Relaxed surfaces of KNiVS4 (P42/mnm)

Miller indices refer to the conventional cell with roughly a = 7.9 Å, c = 11.0 Å. A slab's termination, or an adsorbate's site, needn't be the most stable one. Unless it was free, the lattice is the bulk crystal's, which may come from another functional.

A (001) slab (8 K, 8 Ni, 32 S and 8 V atoms), relaxed in r2SCAN+rVV10:
56
Lattice="7.8444 0 0 0 15.6887 0 0 0 26.5671" pbc="T T F"
K 5.933 1.839 8.215
K 5.933 9.683 8.216
S 1.085 1.034 8.831
S 6.948 6.757 8.806
S 1.086 8.878 8.831
S 6.948 14.602 8.806
S 3.762 6.177 10.363
S 3.761 14.021 10.362
Ni 0.034 0.01 10.489
V 1.929 2.04 10.523
S 1.706 4.157 10.496
V 5.877 5.932 10.464
Ni 0.035 7.854 10.489
V 1.93 9.884 10.524
S 1.706 12.001 10.496
V 5.876 13.776 10.464
S 6.09 3.806 10.613
Ni 3.9 3.989 10.574
S 6.09 11.651 10.612
Ni 3.9 11.834 10.574
S 4.052 1.796 10.668
S 4.053 9.641 10.669
S 6.764 6.917 12.148
S 6.764 14.762 12.148
S 0.943 1.107 12.178
S 0.943 8.951 12.178
K 7.763 4.016 13.312
K 3.841 7.749 13.255
K 7.763 11.861 13.312
K 3.841 15.595 13.255
S 4.865 2.815 14.389
S 2.842 4.849 14.42
S 4.865 10.66 14.389
S 2.842 12.694 14.42
S 0.13 2.126 15.899
S 0.131 9.97 15.898
S 2.168 0.116 15.955
V 5.852 1.883 16.044
Ni 7.822 7.777 15.993
S 2.168 7.96 15.955
V 5.852 9.727 16.043
Ni 7.822 15.622 15.993
Ni 3.957 3.912 16.078
V 1.954 5.835 16.103
S 5.628 7.61 16.071
Ni 3.957 11.757 16.078
V 1.954 13.679 16.103
S 5.628 15.454 16.071
S 7.684 5.59 16.205
S 7.684 13.434 16.204
S 5.008 2.888 17.736
S 5.008 10.733 17.736
S 3.026 5.009 17.761
S 3.026 12.854 17.761
K 2.011 2.083 18.352
K 2.011 9.927 18.351

A (001) slab (4 K, 4 Ni, 16 S and 4 V atoms), relaxed in r2SCAN+rVV10 with the first 14 atoms held:
28
Lattice="7.8444 0 0 0 7.8444 0 0 0 25.49" pbc="T T F"
Ni 0 0 10.532
S 3.756 1.731 10.532
V 5.881 1.963 10.532
S 1.731 3.756 10.532
Ni 3.922 3.922 10.532
S 6.114 4.088 10.532
V 1.963 5.881 10.532
S 4.088 6.114 10.532
S 6.826 1.019 12.206
S 1.019 6.826 12.206
K 3.922 0 13.284
K 0 3.922 13.284
S 2.903 2.903 14.361
S 4.941 4.941 14.361
K 3.922 0 8.075
K 0 3.922 8.075
S 6.789 1.055 8.784
S 1.055 6.789 8.784
Ni 0 0 16.017
V 1.958 1.958 16.049
Ni 3.922 3.922 16.031
V 5.886 5.886 16.049
S 5.651 0.165 16.055
S 7.68 2.194 16.055
S 0.165 5.651 16.055
S 2.194 7.68 16.055
S 2.91 2.91 17.691
S 4.934 4.934 17.691
